Relaxed structures from a DFT study of CN adsorbed on Ru(0001) precovered with 7.9 CH per nm²

They can include metastable forms and reference structures, such as a clean host or a free molecule. Learned potentials proposed many of the starting structures, and made any amorphous part.

A slab (C9H8NRu64), relaxed in rev-vdW-DF2 with the first 32 atoms held:
82
Lattice="10.8425 0 0 -5.4212 9.3898 0 0 0 22.5" pbc="T T F"
Ru 0 1.565 6
Ru 2.711 1.565 6
Ru 5.421 1.565 6
Ru 8.132 1.565 6
Ru -1.355 3.912 6
Ru 1.355 3.912 6
Ru 4.066 3.912 6
Ru 6.777 3.912 6
Ru -2.711 6.26 6
Ru 0 6.26 6
Ru 2.711 6.26 6
Ru 5.421 6.26 6
Ru -4.066 8.607 6
Ru -1.355 8.607 6
Ru 1.355 8.607 6
Ru 4.066 8.607 6
Ru 1.355 0.783 8.138
Ru 4.066 0.783 8.138
Ru 6.777 0.783 8.138
Ru 9.487 0.783 8.138
Ru 0 3.13 8.138
Ru 2.711 3.13 8.138
Ru 5.421 3.13 8.138
Ru 8.132 3.13 8.138
Ru -1.355 5.477 8.138
Ru 1.355 5.477 8.138
Ru 4.066 5.477 8.138
Ru 6.777 5.477 8.138
Ru -2.711 7.825 8.138
Ru 0 7.825 8.138
Ru 2.711 7.825 8.138
Ru 5.421 7.825 8.138
Ru 2.722 1.543 10.234
Ru 0.011 1.575 10.242
Ru -1.356 3.907 10.245
Ru -0.01 6.263 10.216
Ru 5.436 6.264 10.235
Ru -1.346 8.608 10.242
Ru 5.422 1.564 10.264
Ru 8.162 1.572 10.284
Ru 1.342 3.909 10.259
Ru 4.074 3.907 10.277
Ru 6.774 3.929 10.265
Ru -2.709 6.258 10.271
Ru 2.715 6.264 10.268
Ru -4.07 8.611 10.268
Ru 1.344 8.602 10.251
Ru 4.095 8.598 10.274
Ru 6.768 0.782 12.337
Ru 5.463 3.095 12.322
Ru 2.662 7.844 12.329
Ru -0.044 3.104 12.441
Ru 8.03 3.133 12.412
Ru 4.009 5.431 12.439
Ru 6.789 5.439 12.41
Ru 1.399 5.451 12.439
Ru -0.005 7.799 12.448
Ru 9.458 0.739 12.473
Ru 1.35 0.791 12.528
Ru 4.088 0.805 12.463
Ru 2.707 3.177 12.456
Ru -1.351 5.462 12.454
Ru -2.714 7.823 12.463
Ru 5.42 7.787 12.468
C -0.041 1.585 13.733
C -1.471 3.891 13.678
C 0.046 6.232 13.718
C 5.4 6.159 13.684
C -4.075 8.539 13.75
C -1.322 8.606 13.715
C 2.795 1.65 13.75
C 2.692 4.707 13.808
C 8.318 0.045 13.912
N 2.084 8.845 14.583
H -0.128 1.578 14.828
H 2.783 1.623 14.85
H -1.514 3.809 14.775
H 5.52 6.11 14.778
H 0.027 6.229 14.818
H -4.065 8.518 14.85
H -1.353 8.595 14.815
H 2.694 4.722 14.906

A slab (C9H8NRu64), relaxed in rev-vdW-DF2 with the first 32 atoms held:
82
Lattice="10.8425 0 0 -5.4212 9.3898 0 0 0 22.5" pbc="T T F"
Ru 0 1.565 6
Ru 2.711 1.565 6
Ru 5.421 1.565 6
Ru 8.132 1.565 6
Ru -1.355 3.912 6
Ru 1.355 3.912 6
Ru 4.066 3.912 6
Ru 6.777 3.912 6
Ru -2.711 6.26 6
Ru 0 6.26 6
Ru 2.711 6.26 6
Ru 5.421 6.26 6
Ru -4.066 8.607 6
Ru -1.355 8.607 6
Ru 1.355 8.607 6
Ru 4.066 8.607 6
Ru 1.355 0.783 8.138
Ru 4.066 0.783 8.138
Ru 6.777 0.783 8.138
Ru 9.487 0.783 8.138
Ru 0 3.13 8.138
Ru 2.711 3.13 8.138
Ru 5.421 3.13 8.138
Ru 8.132 3.13 8.138
Ru -1.355 5.477 8.138
Ru 1.355 5.477 8.138
Ru 4.066 5.477 8.138
Ru 6.777 5.477 8.138
Ru -2.711 7.825 8.138
Ru 0 7.825 8.138
Ru 2.711 7.825 8.138
Ru 5.421 7.825 8.138
Ru 5.428 1.54 10.234
Ru 8.115 1.578 10.226
Ru -2.693 6.265 10.234
Ru 2.705 6.265 10.221
Ru 1.371 8.614 10.243
Ru 0.024 1.574 10.281
Ru 2.711 1.562 10.272
Ru -1.357 3.923 10.261
Ru 1.357 3.91 10.252
Ru 4.052 3.908 10.262
Ru 6.789 3.911 10.277
Ru 0.007 6.255 10.268
Ru 5.42 6.26 10.265
Ru -4.035 8.591 10.26
Ru -1.357 8.61 10.271
Ru 4.055 8.612 10.259
Ru 8.179 3.088 12.315
Ru 5.444 7.842 12.324
Ru 9.482 0.829 12.353
Ru -0.084 3.148 12.413
Ru 2.673 3.106 12.447
Ru -1.329 5.432 12.405
Ru 4.121 5.447 12.448
Ru 6.727 5.437 12.435
Ru 1.334 0.703 12.48
Ru 4.075 0.79 12.532
Ru 6.811 0.802 12.461
Ru 5.431 3.175 12.453
Ru 1.373 5.469 12.46
Ru -2.696 7.784 12.468
Ru 0.019 7.82 12.461
Ru 2.722 7.798 12.459
C 2.671 1.581 13.721
C 5.518 1.649 13.749
C 1.256 3.893 13.686
C -2.707 6.141 13.676
C 2.779 6.239 13.73
C -1.341 8.534 13.745
C 1.401 8.605 13.719
C 5.421 4.698 13.808
C 10.488 0.093 13.868
N -4.854 8.823 14.347
H 2.539 1.529 14.812
H 5.514 1.625 14.849
H 1.21 3.814 14.783
H -2.602 6.114 14.772
H 2.743 6.208 14.829
H -1.348 8.502 14.845
H 1.352 8.602 14.818
H 5.43 4.706 14.907

A slab (C9H8NRu64), relaxed in rev-vdW-DF2 with the first 32 atoms held:
82
Lattice="10.8425 0 0 -5.4212 9.3898 0 0 0 22.5" pbc="T T F"
Ru 0 1.565 6
Ru 2.711 1.565 6
Ru 5.421 1.565 6
Ru 8.132 1.565 6
Ru -1.355 3.912 6
Ru 1.355 3.912 6
Ru 4.066 3.912 6
Ru 6.777 3.912 6
Ru -2.711 6.26 6
Ru 0 6.26 6
Ru 2.711 6.26 6
Ru 5.421 6.26 6
Ru -4.066 8.607 6
Ru -1.355 8.607 6
Ru 1.355 8.607 6
Ru 4.066 8.607 6
Ru 1.355 0.783 8.138
Ru 4.066 0.783 8.138
Ru 6.777 0.783 8.138
Ru 9.487 0.783 8.138
Ru 0 3.13 8.138
Ru 2.711 3.13 8.138
Ru 5.421 3.13 8.138
Ru 8.132 3.13 8.138
Ru -1.355 5.477 8.138
Ru 1.355 5.477 8.138
Ru 4.066 5.477 8.138
Ru 6.777 5.477 8.138
Ru -2.711 7.825 8.138
Ru 0 7.825 8.138
Ru 2.711 7.825 8.138
Ru 5.421 7.825 8.138
Ru -0.004 1.539 10.238
Ru 4.066 3.897 10.236
Ru -2.725 6.267 10.239
Ru 2.71 6.259 10.238
Ru -4.051 8.613 10.241
Ru -1.356 8.601 10.227
Ru 1.341 8.592 10.213
Ru 4.06 8.629 10.247
Ru 8.137 1.54 10.267
Ru 2.714 1.566 10.268
Ru 5.417 1.564 10.304
Ru -1.357 3.904 10.278
Ru 1.371 3.904 10.255
Ru 6.769 3.932 10.263
Ru 5.446 6.25 10.259
Ru 0.01 6.273 10.27
Ru 8.095 3.134 12.323
Ru 4.058 0.728 12.405
Ru 9.498 0.827 12.404
Ru 1.296 5.423 12.405
Ru -1.293 5.464 12.443
Ru 4.066 5.545 12.427
Ru 6.799 5.465 12.404
Ru 2.763 7.793 12.416
Ru 5.365 7.804 12.443
Ru -0.026 7.85 12.394
Ru 1.345 0.798 12.54
Ru 6.797 0.762 12.474
Ru 2.744 3.146 12.456
Ru -0.001 3.186 12.453
Ru 5.481 3.2 12.482
Ru -2.694 7.817 12.47
C -0.113 1.632 13.727
C 2.814 1.562 13.71
C 4.046 4.003 13.702
C -2.676 6.202 13.682
C -4.103 8.546 13.736
C 1.356 8.497 13.668
C 0.012 4.701 13.791
C 4.058 7.054 13.797
C 6.839 2.087 13.904
N 6.903 3.199 14.413
H 2.941 1.54 14.804
H -0.19 1.604 14.825
H 4.169 3.95 14.794
H -2.828 6.112 14.769
H -4.105 8.486 14.834
H 1.309 8.489 14.767
H 0.061 4.733 14.888
H 4.05 7.05 14.896

A slab (C9H8NRu64), relaxed in rev-vdW-DF2 with the first 32 atoms held:
82
Lattice="10.8425 0 0 -5.4212 9.3898 0 0 0 22.5" pbc="T T F"
Ru 0 1.565 6
Ru 2.711 1.565 6
Ru 5.421 1.565 6
Ru 8.132 1.565 6
Ru -1.355 3.912 6
Ru 1.355 3.912 6
Ru 4.066 3.912 6
Ru 6.777 3.912 6
Ru -2.711 6.26 6
Ru 0 6.26 6
Ru 2.711 6.26 6
Ru 5.421 6.26 6
Ru -4.066 8.607 6
Ru -1.355 8.607 6
Ru 1.355 8.607 6
Ru 4.066 8.607 6
Ru 1.355 0.783 8.138
Ru 4.066 0.783 8.138
Ru 6.777 0.783 8.138
Ru 9.487 0.783 8.138
Ru 0 3.13 8.138
Ru 2.711 3.13 8.138
Ru 5.421 3.13 8.138
Ru 8.132 3.13 8.138
Ru -1.355 5.477 8.138
Ru 1.355 5.477 8.138
Ru 4.066 5.477 8.138
Ru 6.777 5.477 8.138
Ru -2.711 7.825 8.138
Ru 0 7.825 8.138
Ru 2.711 7.825 8.138
Ru 5.421 7.825 8.138
Ru 2.704 1.539 10.235
Ru 0.025 1.576 10.232
Ru 6.775 3.908 10.236
Ru -0.016 6.26 10.228
Ru 5.433 6.265 10.231
Ru 5.423 1.573 10.262
Ru 8.128 1.579 10.292
Ru -1.349 3.909 10.272
Ru 1.331 3.912 10.265
Ru 4.081 3.903 10.267
Ru -2.709 6.256 10.264
Ru 2.723 6.265 10.266
Ru -4.071 8.605 10.251
Ru -1.348 8.616 10.254
Ru 1.333 8.604 10.264
Ru 4.09 8.592 10.254
Ru 9.518 0.768 12.333
Ru 2.686 7.851 12.325
Ru 0.006 3.064 12.394
Ru 5.484 3.143 12.397
Ru 8.095 3.157 12.408
Ru 4.028 5.423 12.445
Ru 6.777 5.436 12.396
Ru 1.42 5.467 12.437
Ru 6.82 0.74 12.481
Ru 1.341 0.803 12.47
Ru 4.071 0.798 12.529
Ru 2.68 3.177 12.454
Ru -1.346 5.457 12.472
Ru -2.706 7.822 12.462
Ru -0.012 7.784 12.464
Ru 5.423 7.807 12.465
C 5.499 1.653 13.689
C -1.369 3.821 13.66
C 0.062 6.219 13.726
C 5.421 6.174 13.683
C -4.09 8.592 13.728
C -1.348 8.559 13.746
C 2.642 1.653 13.756
C 2.699 4.705 13.807
C 8.495 0.101 13.87
N 2.136 8.864 14.359
H 5.58 1.664 14.787
H -1.304 3.727 14.757
H 5.539 6.135 14.778
H 0.047 6.201 14.826
H -1.35 8.524 14.846
H -4.039 8.587 14.827
H 2.647 1.631 14.855
H 2.692 4.718 14.906

A slab (C9H8NRu64), relaxed in rev-vdW-DF2 with the first 32 atoms held:
82
Lattice="10.8425 0 0 -5.4212 9.3898 0 0 0 22.5" pbc="T T F"
Ru 0 1.565 6
Ru 2.711 1.565 6
Ru 5.421 1.565 6
Ru 8.132 1.565 6
Ru -1.355 3.912 6
Ru 1.355 3.912 6
Ru 4.066 3.912 6
Ru 6.777 3.912 6
Ru -2.711 6.26 6
Ru 0 6.26 6
Ru 2.711 6.26 6
Ru 5.421 6.26 6
Ru -4.066 8.607 6
Ru -1.355 8.607 6
Ru 1.355 8.607 6
Ru 4.066 8.607 6
Ru 1.355 0.783 8.138
Ru 4.066 0.783 8.138
Ru 6.777 0.783 8.138
Ru 9.487 0.783 8.138
Ru 0 3.13 8.138
Ru 2.711 3.13 8.138
Ru 5.421 3.13 8.138
Ru 8.132 3.13 8.138
Ru -1.355 5.477 8.138
Ru 1.355 5.477 8.138
Ru 4.066 5.477 8.138
Ru 6.777 5.477 8.138
Ru -2.711 7.825 8.138
Ru 0 7.825 8.138
Ru 2.711 7.825 8.138
Ru 5.421 7.825 8.138
Ru 5.422 1.534 10.222
Ru 2.708 1.564 10.244
Ru 8.132 1.565 10.249
Ru -1.364 8.62 10.24
Ru 0.003 1.569 10.265
Ru -1.357 3.906 10.27
Ru 1.369 3.914 10.263
Ru 4.071 3.91 10.253
Ru 6.788 3.916 10.272
Ru 0.002 6.249 10.274
Ru -2.711 6.262 10.251
Ru 2.692 6.263 10.267
Ru 5.434 6.263 10.261
Ru -4.069 8.596 10.268
Ru 1.379 8.606 10.268
Ru 4.056 8.614 10.273
Ru 4.087 5.528 12.332
Ru 5.393 7.847 12.321
Ru 1.394 0.749 12.389
Ru 4.045 0.834 12.395
Ru 6.793 0.807 12.448
Ru 2.758 3.102 12.399
Ru 5.395 3.085 12.354
Ru 2.762 7.8 12.406
Ru -2.726 7.854 12.445
Ru 9.497 0.762 12.453
Ru 0.026 3.118 12.527
Ru 8.149 3.122 12.471
Ru -1.364 5.478 12.534
Ru 1.372 5.477 12.464
Ru 6.717 5.498 12.471
Ru 0.009 7.845 12.517
C 0.07 1.424 13.707
C 8.125 1.561 13.733
C 1.498 3.894 13.71
C -2.786 6.316 13.716
C 1.452 8.612 13.693
C -1.422 8.727 13.706
C -1.375 3.887 13.778
C 0.059 6.262 13.766
C 5.326 4.343 13.859
N 5.282 5.484 14.323
H 0.127 1.397 14.805
H 8.188 1.527 14.83
H 1.553 3.848 14.809
H -2.875 6.283 14.811
H 1.581 8.587 14.786
H -1.423 8.778 14.805
H -1.383 3.858 14.877
H 0.078 6.231 14.865
